Relaxed structures from a DFT study of an adlayer of EtCp on Ni/Si-terminated NiSi(010) (axes b < a < c)

They can include metastable forms and reference structures, such as a clean host or a free molecule. Learned potentials proposed many of the starting structures, and made any amorphous part.

A slab (C7H9Ni60Si60), relaxed in rev-vdW-DF2 with the first 48 atoms held:
136
Lattice="15.2252 0 0 -4.7476 11.3801 0 0 0 27.5" pbc="T T F"
Ni 6.304 1.151 6
Ni 13.917 1.151 6
Ni 0.941 2.584 6
Ni 8.554 2.584 6
Si 3.21 2.788 6
Si 10.822 2.788 6
Si -1.292 3.429 6
Si 6.32 3.429 6
Ni 2.184 4.944 6
Ni 9.797 4.944 6
Ni 4.434 6.378 6
Ni 12.046 6.378 6
Si -0.91 6.582 6
Si 6.702 6.582 6
Si 2.2 7.222 6
Si 9.813 7.222 6
Ni -1.936 8.738 6
Ni 5.677 8.738 6
Ni 0.314 10.171 6
Ni 7.926 10.171 6
Si 2.582 10.375 6
Si 10.195 10.375 6
Si -1.92 11.015 6
Si 5.693 11.015 6
Si 4.785 0.365 7.682
Si 12.397 0.365 7.682
Si 0.283 1.005 7.682
Si 7.895 1.005 7.682
Ni 2.552 1.209 7.682
Ni 10.164 1.209 7.682
Ni 4.801 2.643 7.682
Ni 12.414 2.643 7.682
Si 0.665 4.158 7.682
Si 8.277 4.158 7.682
Si 3.775 4.798 7.682
Si 11.388 4.798 7.682
Ni -1.569 5.003 7.682
Ni 6.044 5.003 7.682
Ni 0.681 6.436 7.682
Ni 8.294 6.436 7.682
Si 4.157 7.952 7.682
Si 11.77 7.952 7.682
Si -0.345 8.592 7.682
Si 7.268 8.592 7.682
Ni 1.924 8.796 7.682
Ni 9.537 8.796 7.682
Ni -3.439 10.229 7.682
Ni 4.174 10.229 7.682
Si 3.085 2.873 9.229
Si 6.423 3.338 9.224
Si 6.633 6.67 9.236
Ni 8.59 2.535 9.346
Ni 4.367 6.421 9.341
Si 9.902 7.141 9.273
Si 10.145 10.43 9.296
Si -1.861 10.932 9.269
Ni 6.339 1.084 9.365
Ni 13.865 1.167 9.383
Ni 0.857 2.609 9.373
Si 10.866 2.751 9.394
Si -1.366 3.45 9.413
Ni 9.833 4.862 9.411
Ni 2.113 5.001 9.362
Ni 12.09 6.326 9.39
Si -0.86 6.529 9.423
Si 2.149 7.297 9.438
Ni -1.884 8.675 9.392
Ni 5.626 8.762 9.37
Ni 0.36 10.118 9.375
Ni 7.883 10.192 9.385
Si 2.628 10.33 9.423
Si 5.651 11.021 9.37
Ni 4.76 2.674 10.679
Ni 6.044 5.003 10.674
Ni 2.556 1.195 10.794
Ni 8.288 6.402 10.785
Ni 9.568 8.765 10.832
Si 4.739 0.4 10.927
Si 3.796 4.762 10.924
Si 7.318 8.503 10.943
Ni -3.435 10.244 10.874
Si 0.306 0.961 10.99
Si 8.164 4.113 11.014
Si 11.75 7.977 11.001
Si 12.376 0.356 11.137
Ni 10.157 1.178 11.052
Si 0.706 4.172 11.139
Si 4.216 7.947 11.131
Si 7.877 1.173 11.173
Ni 12.341 2.628 11.208
Si 11.37 4.761 11.173
Ni -1.567 4.953 11.185
Ni 0.68 6.458 11.196
Si -0.269 8.662 11.165
Ni 4.148 10.268 11.165
Ni 2.023 8.782 11.281
Ni 5.973 1.426 12.493
Ni 1.107 2.433 12.532
Ni 9.589 4.982 12.523
Ni 4.688 6.114 12.538
Ni -2.045 8.88 12.541
Ni 8.022 9.984 12.491
Ni 13.995 0.975 12.589
Si 3.447 2.639 12.611
Si 5.988 3.769 12.597
Ni 2.358 4.733 12.603
Ni 11.878 6.435 12.588
Si -1.125 6.77 12.641
Si 9.723 7.291 12.611
Ni 5.818 8.544 12.566
Ni 0.303 10.348 12.596
Si 10.293 10.299 12.624
Si -1.869 11.181 12.63
Si -1.081 3.2 12.654
Si 6.958 6.536 12.669
Si 2.493 6.97 12.694
Si 5.837 10.83 12.689
Si 10.46 2.773 12.752
Si 2.574 10.819 12.849
Ni 8.1 2.812 12.867
C 9.972 0.292 14.292
C 8.42 0.095 14.432
C 10.275 1.819 14.449
C 8.934 2.396 14.845
H 5.773 1.308 14.852
C 7.921 1.455 14.853
H 5.72 11.14 15.122
H 11.07 2.013 15.187
H 3.456 10.735 15.225
H 8.848 3.38 15.312
H 6.309 3.759 15.408
C 6.593 1.598 15.544
C 6.301 2.959 16.164
H 6.567 0.817 16.329
H 5.307 2.959 16.634
H 7.041 3.215 16.936

A slab (C7H9Ni60Si60), relaxed in rev-vdW-DF2 with the first 48 atoms held:
136
Lattice="15.2252 0 0 -4.7476 11.3801 0 0 0 27.5" pbc="T T F"
Ni 6.304 1.151 6
Ni 13.917 1.151 6
Ni 0.941 2.584 6
Ni 8.554 2.584 6
Si 3.21 2.788 6
Si 10.822 2.788 6
Si -1.292 3.429 6
Si 6.32 3.429 6
Ni 2.184 4.944 6
Ni 9.797 4.944 6
Ni 4.434 6.378 6
Ni 12.046 6.378 6
Si -0.91 6.582 6
Si 6.702 6.582 6
Si 2.2 7.222 6
Si 9.813 7.222 6
Ni -1.936 8.738 6
Ni 5.677 8.738 6
Ni 0.314 10.171 6
Ni 7.926 10.171 6
Si 2.582 10.375 6
Si 10.195 10.375 6
Si -1.92 11.015 6
Si 5.693 11.015 6
Si 4.785 0.365 7.682
Si 12.397 0.365 7.682
Si 0.283 1.005 7.682
Si 7.895 1.005 7.682
Ni 2.552 1.209 7.682
Ni 10.164 1.209 7.682
Ni 4.801 2.643 7.682
Ni 12.414 2.643 7.682
Si 0.665 4.158 7.682
Si 8.277 4.158 7.682
Si 3.775 4.798 7.682
Si 11.388 4.798 7.682
Ni -1.569 5.003 7.682
Ni 6.044 5.003 7.682
Ni 0.681 6.436 7.682
Ni 8.294 6.436 7.682
Si 4.157 7.952 7.682
Si 11.77 7.952 7.682
Si -0.345 8.592 7.682
Si 7.268 8.592 7.682
Ni 1.924 8.796 7.682
Ni 9.537 8.796 7.682
Ni -3.439 10.229 7.682
Ni 4.174 10.229 7.682
Ni 0.959 2.57 9.348
Ni 8.521 2.593 9.336
Si 10.794 2.838 9.294
Si -1.258 3.391 9.316
Si -0.938 6.613 9.332
Si 2.217 7.196 9.334
Si 2.549 10.391 9.32
Si 5.737 10.95 9.282
Ni 13.921 1.113 9.383
Ni 6.276 1.156 9.353
Si 3.226 2.77 9.374
Si 6.298 3.442 9.382
Ni 2.194 4.923 9.355
Ni 9.773 4.951 9.367
Ni 4.442 6.362 9.391
Ni 12.015 6.397 9.402
Si 6.705 6.548 9.372
Si 9.794 7.226 9.358
Ni -1.962 8.744 9.378
Ni 5.688 8.697 9.385
Ni 7.932 10.139 9.359
Ni 0.288 10.175 9.36
Si 10.2 10.362 9.361
Si -1.939 11.021 9.374
Ni 10.161 1.202 10.814
Ni 12.404 2.625 10.932
Ni -1.55 4.99 10.943
Si 7.901 0.981 10.987
Si 0.657 4.18 11.021
Si 11.424 4.734 10.996
Ni 0.667 6.454 10.977
Si 4.154 7.987 11.05
Si -0.326 8.585 11.03
Ni 1.94 8.793 10.965
Ni 4.175 10.24 10.952
Si 12.346 0.322 11.064
Si 4.806 0.37 11.077
Si 0.314 1.079 11.063
Ni 2.578 1.191 11.091
Ni 4.784 2.651 11.098
Si 8.286 4.149 11.068
Si 3.784 4.794 11.066
Ni 6.073 4.956 11.142
Ni 8.278 6.448 11.061
Si 11.721 7.976 11.108
Si 7.26 8.617 11.114
Ni 9.52 8.783 11.054
Ni -3.468 10.251 11.091
Ni 13.827 1.229 12.528
Ni 8.627 2.463 12.549
Ni 9.85 4.797 12.543
Ni 12.02 6.294 12.524
Si 9.997 10.551 12.511
Ni 6.356 1.06 12.594
Ni 0.871 2.632 12.613
Ni 2.132 4.977 12.575
Ni 4.373 6.401 12.561
Si -0.94 6.596 12.643
Ni -1.929 8.667 12.581
Ni 0.358 10.106 12.58
Si 5.603 11.201 12.618
Si 10.892 2.726 12.669
Si 3.115 2.901 12.699
Si 6.466 3.3 12.708
Si -1.263 3.5 12.676
Si 6.629 6.662 12.672
Si 9.819 7.085 12.735
Si 2.233 7.253 12.669
Ni 5.609 8.853 12.707
Si 2.631 10.384 12.687
Si -1.788 10.92 12.678
Ni 7.801 10.186 12.833
C 7.402 7.188 14.347
C 8.874 7.709 14.341
C 6.522 8.428 14.532
C 8.735 9.194 14.577
C 7.397 9.568 14.834
H 12.861 0.976 14.941
H 9.566 9.758 15.011
H 7.241 6.426 15.126
H 5.601 8.32 15.121
H 9.437 7.273 15.188
H 5.965 11.065 15.398
C 6.947 10.693 15.737
C 12.665 0.477 15.905
H 13.632 0.152 16.317
H 12.246 1.228 16.589
H 6.762 10.228 16.726

A slab (C7H9Ni60Si60), relaxed in rev-vdW-DF2 with the first 48 atoms held:
136
Lattice="15.2252 0 0 -4.7476 11.3801 0 0 0 27.5" pbc="T T F"
Ni 6.304 1.151 6
Ni 13.917 1.151 6
Ni 0.941 2.584 6
Ni 8.554 2.584 6
Si 3.21 2.788 6
Si 10.822 2.788 6
Si -1.292 3.429 6
Si 6.32 3.429 6
Ni 2.184 4.944 6
Ni 9.797 4.944 6
Ni 4.434 6.378 6
Ni 12.046 6.378 6
Si -0.91 6.582 6
Si 6.702 6.582 6
Si 2.2 7.222 6
Si 9.813 7.222 6
Ni -1.936 8.738 6
Ni 5.677 8.738 6
Ni 0.314 10.171 6
Ni 7.926 10.171 6
Si 2.582 10.375 6
Si 10.195 10.375 6
Si -1.92 11.015 6
Si 5.693 11.015 6
Si 4.785 0.365 7.682
Si 12.397 0.365 7.682
Si 0.283 1.005 7.682
Si 7.895 1.005 7.682
Ni 2.552 1.209 7.682
Ni 10.164 1.209 7.682
Ni 4.801 2.643 7.682
Ni 12.414 2.643 7.682
Si 0.665 4.158 7.682
Si 8.277 4.158 7.682
Si 3.775 4.798 7.682
Si 11.388 4.798 7.682
Ni -1.569 5.003 7.682
Ni 6.044 5.003 7.682
Ni 0.681 6.436 7.682
Ni 8.294 6.436 7.682
Si 4.157 7.952 7.682
Si 11.77 7.952 7.682
Si -0.345 8.592 7.682
Si 7.268 8.592 7.682
Ni 1.924 8.796 7.682
Ni 9.537 8.796 7.682
Ni -3.439 10.229 7.682
Ni 4.174 10.229 7.682
Ni 13.93 1.12 9.342
Si 10.766 2.817 9.295
Si -1.234 3.4 9.299
Si -0.958 6.612 9.31
Si 2.227 7.194 9.315
Ni -1.961 8.755 9.343
Ni 0.284 10.183 9.347
Si 2.55 10.406 9.322
Si 5.716 10.982 9.326
Ni 6.284 1.161 9.393
Ni 0.957 2.559 9.364
Ni 8.519 2.595 9.384
Si 3.228 2.767 9.385
Si 6.284 3.432 9.377
Ni 2.189 4.919 9.352
Ni 9.767 4.943 9.367
Ni 4.441 6.357 9.371
Ni 12.006 6.379 9.395
Si 6.714 6.558 9.37
Si 9.79 7.219 9.365
Ni 5.697 8.704 9.397
Ni 7.936 10.14 9.361
Si 10.207 10.361 9.37
Si -1.948 11.031 9.374
Ni 12.421 2.635 10.838
Ni -1.56 4.98 10.935
Ni 0.658 6.452 10.917
Ni 1.919 8.803 10.933
Si 12.382 0.371 10.994
Si 7.932 1.004 11.049
Ni 10.18 1.202 10.966
Si 0.634 4.178 11.005
Si 4.102 7.987 10.998
Si -0.338 8.586 11.008
Ni 4.167 10.247 10.961
Si 4.768 0.362 11.064
Si 0.261 1.035 11.087
Ni 2.549 1.187 11.104
Ni 4.75 2.658 11.143
Si 8.299 4.158 11.104
Si 11.373 4.724 11.058
Si 3.771 4.798 11.071
Ni 6.059 4.985 11.08
Ni 8.274 6.42 11.096
Si 11.851 8.003 11.071
Si 7.3 8.556 11.102
Ni 9.567 8.778 11.077
Ni -3.466 10.266 11.101
Ni 12.152 6.285 12.518
Ni 4.298 6.42 12.534
Si 10.031 7.022 12.464
Ni 5.612 8.707 12.531
Ni 6.322 1.08 12.55
Ni 13.784 1.213 12.578
Ni 0.814 2.631 12.595
Ni 2.081 4.996 12.556
Ni -1.87 8.668 12.628
Ni 0.349 10.105 12.574
Ni 7.852 10.188 12.57
Ni 8.68 2.55 12.671
Si 11.025 2.699 12.652
Si 3.051 2.908 12.704
Si 6.399 3.348 12.675
Si -1.334 3.493 12.675
Si -0.815 6.617 12.676
Si 2.165 7.285 12.664
Si 2.607 10.403 12.669
Si 10.073 10.517 12.677
Si -1.8 10.929 12.716
Si 5.715 10.997 12.655
Ni 9.849 4.792 12.784
Si 6.569 6.574 12.76
C 6.858 4.143 14.364
C 8.245 3.503 14.466
C 7.104 5.674 14.453
H 8.993 7.884 14.684
C 9.17 4.571 14.854
C 8.528 5.801 14.882
H 8.33 2.539 14.99
H 6.178 3.795 15.16
H 6.44 6.157 15.191
H 10.155 4.382 15.285
H 11.196 6.724 15.323
C 9.047 7.082 15.455
C 10.442 7.026 16.067
H 8.309 7.415 16.211
H 10.732 8.014 16.45
H 10.48 6.312 16.903

A slab (C7H9Ni60Si60), relaxed in rev-vdW-DF2 with the first 48 atoms held:
136
Lattice="15.2252 0 0 -4.7476 11.3801 0 0 0 27.5" pbc="T T F"
Ni 6.304 1.151 6
Ni 13.917 1.151 6
Ni 0.941 2.584 6
Ni 8.554 2.584 6
Si 3.21 2.788 6
Si 10.822 2.788 6
Si -1.292 3.429 6
Si 6.32 3.429 6
Ni 2.184 4.944 6
Ni 9.797 4.944 6
Ni 4.434 6.378 6
Ni 12.046 6.378 6
Si -0.91 6.582 6
Si 6.702 6.582 6
Si 2.2 7.222 6
Si 9.813 7.222 6
Ni -1.936 8.738 6
Ni 5.677 8.738 6
Ni 0.314 10.171 6
Ni 7.926 10.171 6
Si 2.582 10.375 6
Si 10.195 10.375 6
Si -1.92 11.015 6
Si 5.693 11.015 6
Si 4.785 0.365 7.682
Si 12.397 0.365 7.682
Si 0.283 1.005 7.682
Si 7.895 1.005 7.682
Ni 2.552 1.209 7.682
Ni 10.164 1.209 7.682
Ni 4.801 2.643 7.682
Ni 12.414 2.643 7.682
Si 0.665 4.158 7.682
Si 8.277 4.158 7.682
Si 3.775 4.798 7.682
Si 11.388 4.798 7.682
Ni -1.569 5.003 7.682
Ni 6.044 5.003 7.682
Ni 0.681 6.436 7.682
Ni 8.294 6.436 7.682
Si 4.157 7.952 7.682
Si 11.77 7.952 7.682
Si -0.345 8.592 7.682
Si 7.268 8.592 7.682
Ni 1.924 8.796 7.682
Ni 9.537 8.796 7.682
Ni -3.439 10.229 7.682
Ni 4.174 10.229 7.682
Ni 6.308 1.141 9.34
Si 3.169 2.831 9.307
Si 6.351 3.416 9.322
Si 6.665 6.598 9.335
Si 9.826 7.188 9.325
Ni 5.654 8.746 9.35
Ni 7.899 10.173 9.349
Si 10.155 10.396 9.313
Si -1.891 10.957 9.305
Ni 13.892 1.163 9.356
Ni 0.909 2.596 9.371
Ni 8.558 2.575 9.361
Si 10.82 2.775 9.358
Si -1.299 3.455 9.394
Ni 2.157 4.949 9.362
Ni 9.805 4.92 9.365
Ni 4.395 6.382 9.415
Ni 12.062 6.352 9.377
Si -0.897 6.543 9.372
Si 2.189 7.223 9.357
Ni -1.917 8.686 9.4
Ni 0.32 10.143 9.361
Si 2.582 10.382 9.351
Si 5.678 11.022 9.359
Ni 2.55 1.186 10.891
Ni 4.792 2.647 10.912
Ni 9.527 8.787 10.945
Ni -3.464 10.236 10.944
Si 4.759 0.394 10.982
Si 0.286 0.956 10.998
Ni 12.386 2.632 11.05
Si 8.254 4.183 11.028
Ni 6.037 4.982 10.98
Ni 8.27 6.454 10.978
Si 11.718 7.966 11.008
Si 7.27 8.59 11.018
Ni 1.932 8.806 11.045
Si 12.394 0.352 11.062
Si 7.887 1.042 11.065
Ni 10.172 1.187 11.066
Si 0.748 4.177 11.127
Si 3.733 4.727 11.071
Si 11.429 4.802 11.071
Ni 0.697 6.439 11.061
Si 4.148 8.018 11.058
Si -0.318 8.558 11.103
Ni 4.148 10.275 11.055
Ni -1.506 4.99 11.169
Ni 0.991 2.452 12.534
Ni 9.758 4.974 12.549
Ni 4.429 6.335 12.464
Ni -2.022 8.762 12.512
Ni 0.228 10.22 12.542
Ni 13.941 1.025 12.584
Ni 6.199 1.198 12.565
Ni 8.485 2.607 12.587
Si 3.267 2.696 12.647
Si -1.193 3.249 12.601
Ni 11.992 6.412 12.57
Si 6.68 6.623 12.642
Si 2.284 7.146 12.647
Ni 5.682 8.69 12.589
Ni 7.941 10.103 12.582
Si 2.46 10.521 12.626
Si -1.909 11.05 12.625
Si 10.726 2.89 12.661
Si 6.346 3.453 12.668
Si 9.849 7.255 12.665
Si 10.218 10.347 12.674
Si 5.797 10.947 12.693
Ni 2.216 4.808 12.84
Si -0.958 6.694 12.776
C 0.17 6.45 14.347
C 0.846 5.096 14.448
C 1.383 7.391 14.466
H 0.255 4.192 14.602
H 1.212 8.447 14.693
C 2.121 5.266 15.052
H 4.491 7.012 15.085
H -0.481 6.595 15.236
C 2.412 6.646 15.174
H 3.47 9.301 15.186
H 2.727 4.472 15.49
C 3.648 7.21 15.785
C 3.6 8.702 16.102
H 4.54 9.025 16.57
H 3.886 6.619 16.687
H 2.774 8.944 16.786

A slab (C14H18Ni60Si60), relaxed in rev-vdW-DF2 with the first 48 atoms held:
152
Lattice="15.2252 0 0 -4.7476 11.3801 0 0 0 27.5" pbc="T T F"
Ni 6.304 1.151 6
Ni 13.917 1.151 6
Ni 0.941 2.584 6
Ni 8.554 2.584 6
Si 3.21 2.788 6
Si 10.822 2.788 6
Si -1.292 3.429 6
Si 6.32 3.429 6
Ni 2.184 4.944 6
Ni 9.797 4.944 6
Ni 4.434 6.378 6
Ni 12.046 6.378 6
Si -0.91 6.582 6
Si 6.702 6.582 6
Si 2.2 7.222 6
Si 9.813 7.222 6
Ni -1.936 8.738 6
Ni 5.677 8.738 6
Ni 0.314 10.171 6
Ni 7.926 10.171 6
Si 2.582 10.375 6
Si 10.195 10.375 6
Si -1.92 11.015 6
Si 5.693 11.015 6
Si 4.785 0.365 7.682
Si 12.397 0.365 7.682
Si 0.283 1.005 7.682
Si 7.895 1.005 7.682
Ni 2.552 1.209 7.682
Ni 10.164 1.209 7.682
Ni 4.801 2.643 7.682
Ni 12.414 2.643 7.682
Si 0.665 4.158 7.682
Si 8.277 4.158 7.682
Si 3.775 4.798 7.682
Si 11.388 4.798 7.682
Ni -1.569 5.003 7.682
Ni 6.044 5.003 7.682
Ni 0.681 6.436 7.682
Ni 8.294 6.436 7.682
Si 4.157 7.952 7.682
Si 11.77 7.952 7.682
Si -0.345 8.592 7.682
Si 7.268 8.592 7.682
Ni 1.924 8.796 7.682
Ni 9.537 8.796 7.682
Ni -3.439 10.229 7.682
Ni 4.174 10.229 7.682
Si 10.755 2.876 9.229
Si 2.451 10.451 9.236
Si 5.794 10.921 9.219
Ni 8.498 2.621 9.331
Si -1.196 3.354 9.274
Si -0.949 6.624 9.308
Si 2.242 7.128 9.284
Ni 7.968 10.122 9.342
Ni 13.948 1.074 9.409
Ni 6.239 1.201 9.357
Ni 0.978 2.535 9.372
Si 3.255 2.751 9.396
Si 6.3 3.5 9.412
Ni 2.235 4.867 9.445
Ni 9.751 4.968 9.365
Ni 4.484 6.329 9.362
Ni 12.011 6.4 9.39
Si 6.752 6.54 9.415
Si 9.784 7.223 9.355
Ni 5.715 8.67 9.367
Ni -1.987 8.757 9.397
Ni 0.217 10.204 9.409
Si 10.25 10.355 9.406
Si -2.001 11.033 9.399
Ni 10.169 1.206 10.67
Ni 4.132 10.253 10.68
Ni 12.404 2.605 10.772
Ni 1.926 8.771 10.817
Si 7.926 0.968 10.912
Si 11.436 4.709 10.94
Ni -1.54 4.966 10.853
Ni 0.676 6.416 10.921
Si 4.106 7.979 10.92
Si 12.269 0.307 11.009
Si -0.318 8.535 10.996
Ni 9.537 8.764 11.024
Ni 2.53 1.213 11.098
Ni 4.857 2.665 11.125
Si 0.619 4.103 11.066
Si 8.364 4.151 11.124
Si 3.916 4.83 11.14
Si 11.748 7.987 11.128
Si 4.757 0.401 11.153
Si 0.261 1.037 11.184
Ni 8.281 6.475 11.152
Si 7.267 8.768 11.169
Ni 6.181 4.996 11.258
Ni -3.519 10.275 11.257
Ni 2.149 5.006 12.443
Ni 13.679 1.171 12.511
Ni 8.827 2.309 12.536
Ni 12.121 6.229 12.462
Ni 5.372 8.989 12.461
Ni 0.419 10.059 12.495
Ni 6.461 0.96 12.561
Si 3.093 2.901 12.637
Si -1.409 3.458 12.593
Ni 9.949 4.756 12.572
Ni 4.444 6.527 12.572
Si -0.874 6.59 12.612
Si 2.262 7.298 12.599
Ni -1.874 8.661 12.567
Si 2.757 10.243 12.579
Si 5.317 11.336 12.593
Si 11.086 2.743 12.667
Si 6.645 3.182 12.666
Si 9.949 7.049 12.675
Si 9.802 10.329 12.719
Ni 0.784 2.59 12.832
Si 6.705 7.017 12.831
Si -1.778 10.943 12.784
Ni 7.442 10.409 12.887
C 2.63 0.697 14.345
C 9.332 7.875 14.285
C 1.212 1.226 14.43
C 7.782 7.67 14.425
C 9.626 9.403 14.437
H 0.364 0.552 14.547
C 3.433 2.001 14.471
H 4.505 1.96 14.679
H 4.882 4.618 14.752
C 8.286 9.973 14.849
H 5.131 8.858 14.857
C 7.276 9.027 14.853
C 1.23 2.522 15.004
C 2.577 2.963 15.13
H 9.834 7.344 15.113
H 2.833 0.07 15.241
H 7.569 6.926 15.216
H 10.428 9.595 15.168
H 2.449 5.078 15.263
H 8.195 10.953 15.323
H 0.374 3.047 15.429
H 5.642 11.313 15.407
C 5.948 9.156 15.548
C 2.987 4.251 15.767
C 4.485 4.536 15.778
C 5.643 10.515 16.166
H 5.049 3.748 16.299
H 4.689 5.492 16.283
H 5.934 8.377 16.336
H 4.649 10.507 16.637
H 2.593 4.239 16.801
H 6.382 10.78 16.937

A slab (C14H18Ni60Si60), relaxed in rev-vdW-DF2 with the first 48 atoms held:
152
Lattice="15.2252 0 0 -4.7476 11.3801 0 0 0 27.5" pbc="T T F"
Ni 6.304 1.151 6
Ni 13.917 1.151 6
Ni 0.941 2.584 6
Ni 8.554 2.584 6
Si 3.21 2.788 6
Si 10.822 2.788 6
Si -1.292 3.429 6
Si 6.32 3.429 6
Ni 2.184 4.944 6
Ni 9.797 4.944 6
Ni 4.434 6.378 6
Ni 12.046 6.378 6
Si -0.91 6.582 6
Si 6.702 6.582 6
Si 2.2 7.222 6
Si 9.813 7.222 6
Ni -1.936 8.738 6
Ni 5.677 8.738 6
Ni 0.314 10.171 6
Ni 7.926 10.171 6
Si 2.582 10.375 6
Si 10.195 10.375 6
Si -1.92 11.015 6
Si 5.693 11.015 6
Si 4.785 0.365 7.682
Si 12.397 0.365 7.682
Si 0.283 1.005 7.682
Si 7.895 1.005 7.682
Ni 2.552 1.209 7.682
Ni 10.164 1.209 7.682
Ni 4.801 2.643 7.682
Ni 12.414 2.643 7.682
Si 0.665 4.158 7.682
Si 8.277 4.158 7.682
Si 3.775 4.798 7.682
Si 11.388 4.798 7.682
Ni -1.569 5.003 7.682
Ni 6.044 5.003 7.682
Ni 0.681 6.436 7.682
Ni 8.294 6.436 7.682
Si 4.157 7.952 7.682
Si 11.77 7.952 7.682
Si -0.345 8.592 7.682
Si 7.268 8.592 7.682
Ni 1.924 8.796 7.682
Ni 9.537 8.796 7.682
Ni -3.439 10.229 7.682
Ni 4.174 10.229 7.682
Si 6.592 6.669 9.216
Si 9.904 7.144 9.238
Si 3.188 2.814 9.325
Si 6.386 3.33 9.254
Ni 12.078 6.342 9.344
Ni 5.614 8.782 9.346
Si 10.141 10.457 9.267
Si -1.857 10.953 9.303
Ni 6.341 1.089 9.394
Ni 13.866 1.172 9.396
Ni 8.596 2.534 9.353
Ni 0.911 2.598 9.389
Si 10.87 2.778 9.402
Si -1.334 3.429 9.374
Ni 2.148 4.948 9.379
Ni 9.822 4.882 9.38
Ni 4.361 6.39 9.356
Si -0.873 6.554 9.386
Si 2.143 7.239 9.407
Ni -1.908 8.673 9.417
Ni 0.341 10.131 9.403
Ni 7.857 10.228 9.392
Si 2.604 10.329 9.39
Si 5.66 11.069 9.377
Ni 6.066 4.983 10.738
Ni 8.245 6.441 10.695
Ni 9.528 8.803 10.727
Ni 2.598 1.183 10.9
Si 7.285 8.525 10.917
Ni -3.448 10.198 10.868
Si 0.338 0.931 10.97
Ni 4.847 2.648 10.954
Si 8.245 4.115 10.989
Si 3.812 4.747 10.982
Ni -1.573 4.981 11.043
Si 11.662 7.905 11.037
Si 4.812 0.402 11.055
Si 7.939 1.071 11.142
Ni 10.2 1.228 11.1
Si 0.641 4.165 11.115
Si 4.205 7.964 11.107
Si -0.323 8.557 11.135
Ni 4.187 10.253 11.075
Si 12.341 0.402 11.164
Ni 12.344 2.709 11.196
Si 11.377 5.006 11.159
Ni 0.63 6.43 11.18
Ni 1.96 8.742 11.187
Ni 13.992 1.002 12.53
Ni 1.009 2.446 12.487
Ni 9.481 5.213 12.482
Ni 4.625 6.22 12.509
Ni -2.069 8.739 12.502
Ni 8.006 9.985 12.497
Si 6.314 3.672 12.597
Ni 2.261 4.795 12.569
Si 6.948 6.44 12.626
Si 2.43 7.005 12.648
Si 9.51 7.527 12.615
Ni 5.829 8.528 12.573
Ni 0.242 10.207 12.573
Si 10.274 10.327 12.62
Si -1.927 11.016 12.596
Ni 6.276 1.304 12.715
Si 3.274 2.741 12.661
Si -1.16 3.279 12.683
Si -1.228 6.561 12.737
Si 2.516 10.491 12.66
Si 5.743 10.819 12.743
Ni 8.569 2.694 12.822
Si 10.825 3.324 12.88
Ni 11.62 6.598 12.898
C 9.514 0.106 14.318
C 13.489 4.122 14.298
C -1.402 5.642 14.448
C 3.299 10.919 14.373
C 7.15 0.773 14.543
C 9.355 1.606 14.501
C 11.938 3.957 14.46
C 7.996 1.93 14.731
H 1.246 8.97 14.813
H 9.319 5.19 14.922
C 11.464 5.331 14.871
C 12.5 6.25 14.856
H 10.134 2.147 15.039
H 6.226 0.681 15.124
H -1.237 3.576 15.117
H 3.794 8.976 15.143
H 7.652 2.837 15.234
H -0.592 5.825 15.172
H 5.328 11.096 15.189
H 11.738 3.239 15.277
H -2.786 7.24 15.313
H 9.868 7.643 15.42
C 3.16 9.83 15.449
C 10.152 5.487 15.593
C 1.74 9.34 15.729
H 1.105 10.137 16.146
C 9.874 6.859 16.194
H 10.151 4.724 16.398
H 3.599 10.219 16.389
H 1.754 8.512 16.452
H 8.891 6.871 16.685
H 10.632 7.129 16.944
